Relaxed crystal structures

Rb2CaSe2 (Ibam), relaxed in r2SCAN+rVV10:
{"group": "Ibam", "cell": {"a": 7.788, "b": 13.562, "c": 7.153}, "sites": [["Rb", "8j", 0.1417, 0.352, 0], ["Ca", "4a", 0, 0, 0.25], ["Se", "8j", 0.2097, 0.1058, 0]]}

Cs2PdSe2 (P21/m), relaxed in r2SCAN+rVV10:
{"group": "P2_1/m", "cell": {"a": 6.896, "b": 6.43, "c": 8.175, "beta": 99.32}, "sites": [["Cs", "2e", 0.5268, 0.25, 0.8287], ["Cs", "2e", 0.8062, 0.25, 0.3497], ["Pd", "2a", 0, 0, 0], ["Se", "2e", 0.2339, 0.25, 0.1663], ["Se", "2e", 0.0108, 0.25, 0.7694]]}

Rb2NiSe2 (Immm), relaxed in r2SCAN:
{"group": "Immm", "cell": {"a": 3.611, "b": 7.638, "c": 10.195}, "sites": [["Rb", "4j", 0.5, 0, 0.3072], ["Ni", "2a", 0, 0, 0], ["Se", "4h", 0, 0.2981, 0.5]]}
